Relaxed point defects in Rb5TeCl3 (P4/nmm)

Each is one defect in a periodic cell, named by the atoms that it adds and removes. Nearby atoms may have rearranged, and its site needn't be the most stable one. Unless it was free, the lattice is the bulk crystal's, which may come from another functional.

One interstitial H atom (Cl24HRb40Te8, charge +1), loosely relaxed in r2SCAN+rVV10:
73
Lattice="11.2489 0 0 0 11.2489 0 0 0 20.66" pbc="T T T"
Rb 0.001 0.006 0.008
Rb 2.805 2.81 0.009
Rb 8.446 2.81 0.009
Rb 0.001 5.615 0.008
Cl 5.625 2.811 1.814
Cl 0.001 8.436 1.814
Cl 5.625 8.435 1.82
Cl 2.808 0.003 2.104
Cl 8.442 0.003 2.103
Cl 0.001 2.81 2.094
Cl 2.808 5.618 2.103
Cl 8.442 5.618 2.104
Rb 2.935 2.811 3.788
Rb 8.314 2.81 3.789
Rb 0.001 5.746 3.789
Rb 5.625 5.655 3.841
Rb 2.846 8.435 3.842
Rb 8.404 8.435 3.842
Rb 0 11.124 3.789
Rb 5.625 11.215 3.841
Te 0 2.811 6.054
Te 5.624 8.435 6.134
Te 5.624 2.811 6.151
Te 0.001 8.437 6.154
H 0.001 2.811 7.738
Rb 2.934 2.809 8.509
Rb 8.317 2.81 8.509
Rb 0.001 5.743 8.51
Rb 5.625 5.656 8.463
Rb 2.846 8.434 8.46
Rb 8.403 8.434 8.46
Rb 0.001 11.128 8.511
Rb 5.625 11.214 8.462
Cl 2.805 0.004 10.12
Cl 8.445 0.004 10.121
Cl 2.805 5.614 10.12
Cl 8.445 5.614 10.121
Cl 0.001 2.811 10.391
Cl 5.625 2.808 10.567
Cl 0.001 8.434 10.566
Cl 5.625 8.434 10.561
Rb 0.001 0.013 12.274
Rb 2.795 2.808 12.273
Rb 8.455 2.809 12.274
Rb -0.001 5.605 12.272
Rb 5.626 5.624 12.276
Rb 2.815 8.435 12.282
Rb 8.435 8.434 12.282
Rb 5.625 11.242 12.279
Te 2.801 0.009 14.554
Te 8.449 0.009 14.554
Te 2.802 5.611 14.556
Te 8.446 5.61 14.554
Rb 5.625 0.005 16.833
Rb 2.804 2.81 16.848
Rb 8.446 2.809 16.849
Rb 0.001 5.613 16.849
Rb 5.624 5.614 16.832
Rb 2.805 8.433 16.83
Rb 8.445 8.434 16.831
Rb 0 0.006 16.85
Cl 5.625 2.81 18.622
Cl 0.001 8.434 18.621
Cl 5.625 8.434 18.596
Cl 0.001 2.811 18.707
Cl 2.804 0.007 18.883
Cl 8.446 0.006 18.883
Cl 2.804 5.612 18.883
Cl 8.445 5.612 18.884
Rb 5.625 5.63 20.651
Rb 2.82 8.434 20.651
Rb 8.43 8.434 20.651
Rb 5.625 11.24 20.651

One interstitial H atom (Cl24HRb40Te8, charge -1), loosely relaxed in r2SCAN+rVV10:
73
Lattice="11.2489 0 0 0 11.2489 0 0 0 20.66" pbc="T T T"
Rb 2.815 2.819 0.032
Rb 8.438 2.799 0.023
Rb 0.012 5.623 0.023
Rb 5.615 5.623 0.024
Rb 2.814 8.425 0.034
Rb 8.439 8.447 0.028
Rb 5.635 11.246 0.034
Rb 11.243 11.245 0.032
Cl 0.001 2.81 1.794
Cl 5.627 2.81 1.794
Cl 0.002 8.434 1.796
Cl 5.626 8.435 1.797
Cl 2.814 11.246 1.808
Cl 8.439 5.621 2.031
Cl 2.812 5.622 2.067
Cl 8.438 11.244 2.072
Rb 8.437 2.785 3.822
Rb 0.028 5.626 3.827
Rb 5.598 5.62 3.82
Rb 8.435 8.454 3.824
Rb 2.811 2.602 3.989
Rb 2.811 8.634 3.991
Rb 0.199 11.241 3.986
Rb 5.425 11.244 3.991
H 2.813 11.242 5.357
Te 5.747 2.924 6.148
Te 11.125 8.306 6.141
Te 11.122 2.931 6.154
Te 5.747 8.311 6.151
Rb 0.062 0 8.272
Rb 2.809 2.748 8.269
Rb 2.812 8.5 8.271
Rb 5.559 11.245 8.272
Rb 8.437 2.834 8.455
Rb 5.646 5.622 8.458
Rb 11.223 5.621 8.455
Rb 8.434 8.413 8.457
Cl 2.813 0 10.122
Cl 8.434 0 10.092
Cl 2.809 5.623 10.091
Cl 8.435 5.623 10.216
Cl 5.628 2.815 10.552
Cl 11.242 2.816 10.553
Cl 5.627 8.434 10.555
Cl 11.243 8.432 10.554
Rb 5.628 0.001 12.186
Rb 11.244 0.001 12.184
Rb 2.81 2.815 12.186
Rb 8.435 2.806 12.242
Rb 0.005 5.624 12.238
Rb 5.616 5.625 12.238
Rb 2.812 8.433 12.188
Rb 8.435 8.443 12.242
Te 2.813 0 14.476
Te 2.814 5.628 14.495
Te 8.436 5.626 14.522
Te 8.433 11.247 14.5
Rb 0.01 -0.001 16.824
Rb 5.614 -0.001 16.824
Rb 2.813 2.802 16.824
Rb 8.437 2.808 16.837
Rb 0.004 5.624 16.838
Rb 5.62 5.624 16.838
Rb 2.812 8.446 16.824
Rb 8.436 8.441 16.838
Cl 5.629 2.815 18.564
Cl 11.246 2.814 18.564
Cl 5.629 8.432 18.567
Cl 11.245 8.433 18.565
Cl 2.813 5.623 18.834
Cl 2.814 11.247 18.765
Cl 8.437 11.247 18.835
Cl 8.437 5.624 18.853

One interstitial H atom (Cl24HRb40Te8, atomic moments summing to 0.5 μB), relaxed in r2SCAN+rVV10:
73
Lattice="11.2489 0 0 0 11.2489 0 0 0 20.66" pbc="T T T"
Cl 0.004 2.806 1.803
Cl 5.622 2.806 1.803
Cl 0.005 8.438 1.803
Cl 5.622 8.437 1.804
Cl 2.813 11.246 1.928
Cl 2.813 5.621 2.079
Cl 8.438 5.621 2.054
Cl 8.437 11.246 2.08
Rb 8.434 2.797 3.803
Rb 0.013 5.623 3.801
Rb 5.613 5.619 3.801
Rb 8.439 8.446 3.804
Rb 0.082 -0.001 3.86
Rb 2.811 2.726 3.861
Rb 2.815 8.515 3.86
Rb 5.544 11.244 3.862
H 2.811 11.239 5.669
Te 5.659 2.844 6.135
Te 11.204 2.86 6.136
Te 5.666 8.387 6.133
Te 11.215 8.396 6.136
Rb 0.032 -0.001 8.363
Rb 2.81 2.777 8.362
Rb 8.433 2.816 8.448
Rb 8.438 8.43 8.448
Rb 2.813 8.47 8.362
Rb 5.589 11.246 8.362
Rb 5.628 5.62 8.453
Rb 11.242 5.625 8.451
Cl 2.812 -0.001 10.121
Cl 2.81 5.623 10.089
Cl 8.435 11.247 10.089
Cl 8.436 5.623 10.153
Cl 5.629 2.816 10.524
Cl 11.241 2.817 10.523
Cl 5.629 8.431 10.523
Cl 11.242 8.431 10.524
Rb 5.629 -0.001 12.216
Rb 11.243 0 12.215
Rb 2.81 2.818 12.216
Rb 2.811 8.429 12.217
Rb 8.435 2.81 12.251
Rb 0.002 5.624 12.252
Rb 5.622 5.624 12.252
Rb 8.435 8.438 12.252
Te 8.437 0 14.509
Te 2.811 5.622 14.503
Te 8.434 5.624 14.531
Te 2.812 11.247 14.494
Rb 0.007 -0.001 16.811
Rb 5.618 -0.001 16.811
Rb 2.813 2.803 16.813
Rb 8.437 2.808 16.827
Rb 0.004 5.624 16.828
Rb 5.62 5.624 16.829
Rb 2.813 8.444 16.813
Rb 8.437 8.44 16.828
Cl 0 2.811 18.587
Cl 5.626 2.811 18.588
Cl 0 8.435 18.588
Cl 5.625 8.436 18.588
Cl 2.813 5.623 18.85
Cl 2.813 11.247 18.808
Cl 8.437 5.624 18.862
Cl 8.437 11.247 18.85
Rb 2.813 2.81 20.648
Rb 2.813 8.435 20.648
Rb 0.002 11.247 20.648
Rb 5.625 11.246 20.649
Rb 8.438 2.804 20.652
Rb 0.007 5.622 20.653
Rb 5.619 5.623 20.653
Rb 8.438 8.441 20.653
